Relaxed structures: Fm-3m Au(111) on R-3m Bi(0001)

9 cells of Au(111) on 4 of Bi(0001), with [01-1] along [1-210]; the film is strained by +3.7% and +3.7% in the plane and −4.8% along its normal. The learned potential PET-MAD placed the film on the substrate, for up to three pairs of terminations. DFT then relaxed up to 6 Å on each side of the interface, with the rest of the substrate held and the rest of the film rigid, and the same atoms of each slab alone.

The interface (Au45Bi24), relaxed in r2SCAN+rVV10:
69
Lattice="9.0474 0 0 -4.5237 7.8353 0 0 0 34.56" pbc="T T F"
Bi -0.006 2.616 6.599
Bi 4.518 2.616 6.599
Bi -2.268 6.534 6.599
Bi 2.256 6.534 6.599
Bi 4.516 0.007 8.2
Bi 9.04 0.007 8.2
Bi 2.254 3.924 8.2
Bi 6.778 3.924 8.2
Bi 2.259 1.305 10.746
Bi 6.783 1.305 10.746
Bi -0.003 5.223 10.746
Bi 4.521 5.223 10.746
Bi -0.026 2.624 12.337
Bi 4.494 2.635 12.392
Bi -2.299 6.54 12.392
Bi 2.228 6.547 12.395
Bi 0.003 0.051 14.679
Bi -2.205 3.88 14.686
Bi 2.216 3.882 14.679
Bi 4.502 0.007 14.783
Bi 4.507 5.229 16.168
Bi 2.225 1.322 16.429
Bi 6.751 1.311 16.422
Bi -0.025 5.243 16.423
Au -0.014 2.614 18.928
Au 3.043 2.642 18.893
Au 5.994 2.647 18.899
Au -1.561 5.233 18.899
Au 1.555 5.206 18.897
Au 4.524 5.218 18.925
Au -3.035 7.789 18.893
Au 0.021 7.819 18.901
Au 3.049 7.794 18.896
Au 0.004 0.861 21.174
Au 3.027 0.859 21.165
Au 6.034 0.863 21.171
Au -1.522 3.486 21.17
Au 1.514 3.474 21.174
Au 4.519 3.472 21.18
Au -3.013 6.095 21.18
Au 0.004 6.089 21.171
Au 3.013 6.09 21.177
Au 1.51 1.735 23.413
Au 4.526 1.735 23.413
Au 7.542 1.735 23.413
Au 0.002 4.346 23.413
Au 3.018 4.346 23.413
Au 6.034 4.346 23.413
Au -1.506 6.958 23.413
Au 1.51 6.958 23.413
Au 4.526 6.958 23.413
Au 0.004 2.604 25.667
Au 3.02 2.604 25.667
Au 6.036 2.604 25.667
Au -1.504 5.216 25.667
Au 1.512 5.216 25.667
Au 4.528 5.216 25.667
Au -3.011 7.827 25.667
Au 0.004 7.827 25.667
Au 3.02 7.827 25.667
Au 0.004 0.864 27.963
Au 3.02 0.864 27.963
Au 6.035 0.864 27.963
Au -1.504 3.476 27.963
Au 1.512 3.476 27.963
Au 4.527 3.476 27.963
Au -3.012 6.087 27.963
Au 0.004 6.087 27.963
Au 3.02 6.087 27.963

The strained slab of Fm-3m Au(111) alone (Au45), relaxed in r2SCAN+rVV10:
45
Lattice="9.0474 0 0 -4.5237 7.8353 0 0 0 22.4" pbc="T T F"
Au 0.026 2.593 6.698
Au 3.042 2.593 6.698
Au 6.058 2.593 6.698
Au -1.482 5.205 6.698
Au 1.534 5.205 6.698
Au 4.55 5.205 6.698
Au -2.99 7.817 6.698
Au 0.026 7.817 6.698
Au 3.042 7.817 6.698
Au 0.014 0.859 8.958
Au 3.03 0.859 8.958
Au 6.046 0.859 8.958
Au -1.494 3.471 8.958
Au 1.522 3.471 8.958
Au 4.538 3.471 8.958
Au -3.002 6.083 8.958
Au 0.014 6.083 8.958
Au 3.03 6.083 8.958
Au 1.514 1.735 11.198
Au 4.53 1.735 11.198
Au 7.546 1.735 11.198
Au 0.006 4.347 11.198
Au 3.022 4.347 11.198
Au 6.038 4.347 11.198
Au -1.502 6.958 11.198
Au 1.514 6.958 11.198
Au 4.53 6.958 11.198
Au 0.008 2.604 13.452
Au 3.024 2.604 13.452
Au 6.04 2.604 13.452
Au -1.5 5.216 13.452
Au 1.516 5.216 13.452
Au 4.532 5.216 13.452
Au -3.007 7.827 13.452
Au 0.008 7.827 13.452
Au 3.024 7.827 13.452
Au 0.008 0.864 15.748
Au 3.024 0.864 15.748
Au 6.04 0.864 15.748
Au -1.5 3.476 15.748
Au 1.516 3.476 15.748
Au 4.532 3.476 15.748
Au -3.008 6.087 15.748
Au 0.008 6.087 15.748
Au 3.024 6.087 15.748
